Relaxed structures: In0.4375Al0.5625As/Al0.75Ga0.25As0.6875Sb0.3125 on GaAs(001)

Each layer is strained to the substrate's lattice, and an alloy is one quasirandom cell.

A superlattice of the two layers (Al33As42Ga5In10Sb6), relaxed in r2SCAN:
96
Lattice="7.9917 0 0 0 7.9917 0 0 0 36.0088" pbc="T T T"
Al 4.021 3.997 0.708
In 7.965 4.006 0.749
Al 4.041 7.989 0.773
In 7.941 7.978 0.799
As 2.114 4.08 2.211
As 5.871 3.988 2.306
As 2.099 7.906 2.251
As 5.883 0.008 2.383
Al 2.05 5.976 3.736
In 2.05 2.013 3.788
Al 5.943 2.023 3.773
Al 5.945 5.968 3.753
As 0.003 5.894 5.103
As 7.881 2.098 5.237
As 3.995 5.989 5.244
As 4.115 1.998 5.376
Al 4.023 4.03 6.725
Al 7.955 4.037 6.71
Al 4.029 7.954 6.723
In 7.951 7.953 6.721
As 2.001 4.002 8.077
As 2.106 0.001 8.179
As 5.979 4.111 8.197
As 5.874 7.884 8.299
In 2.069 2.032 9.781
In 5.936 2.027 9.785
In 2.062 5.966 9.787
Al 5.938 5.97 9.788
As 7.891 5.983 11.203
As 0.01 2.009 11.324
As 4.11 5.969 11.429
As 3.999 2.019 11.548
Al 4.028 4.029 12.941
In 7.95 4.037 12.914
Al 4.02 7.957 12.891
In 7.969 7.951 12.882
As 2.085 4.12 14.405
As 2.095 7.874 14.385
As 5.896 4 14.524
As 5.897 7.987 14.456
In 2.027 1.998 15.906
Al 5.965 1.968 15.9
Al 2.03 6.002 15.943
Al 5.965 6.024 15.911
As 7.973 6.02 17.334
As 7.88 1.975 17.403
As 4.019 6.015 17.397
As 4.109 1.981 17.464
Al 4.115 4.012 18.808
Al 7.879 4.011 18.761
Al 7.962 7.98 18.843
Ga 4.022 7.98 18.885
As 1.986 0.005 20.263
Sb 1.992 3.989 20.297
As 6.007 4.009 20.344
As 6.004 7.98 20.339
Al 2.002 1.88 21.824
Al 5.987 1.993 21.775
Al 5.995 6 21.784
Al 1.993 6.109 21.8
As 7.986 1.958 23.217
As 0.004 6.032 23.212
As 3.987 6.029 23.213
As 3.996 1.966 23.255
Al 0.089 3.999 24.576
Ga 3.917 4.024 24.634
Ga 4.004 7.965 24.725
Al 7.987 7.986 24.687
As 1.968 4.025 26.129
As 1.975 7.971 26.141
As 6.02 7.952 26.131
Sb 6.015 4.014 26.164
Al 1.986 2.004 27.526
Al 5.996 1.856 27.618
Al 1.894 5.999 27.629
Ga 6.074 6.102 27.722
Sb 0.016 1.967 29.237
Sb 3.974 1.96 29.215
As 0.013 6.045 29.234
Sb 3.975 6.023 29.221
Al 7.899 4.104 30.729
Al 4.12 3.99 30.81
Al 0.022 7.905 30.857
Ga 3.959 7.988 30.904
Sb 2.002 4.01 32.303
As 6.018 4.006 32.31
As 5.989 7.981 32.284
As 1.99 7.97 32.354
Al 5.982 1.982 33.737
Al 5.959 6.007 33.74
Al 2.019 1.907 33.849
Al 2.045 6.077 33.881
As 7.954 6.016 35.128
As 7.966 1.973 35.152
As 4.031 1.973 35.287
As 4.051 6.017 35.304
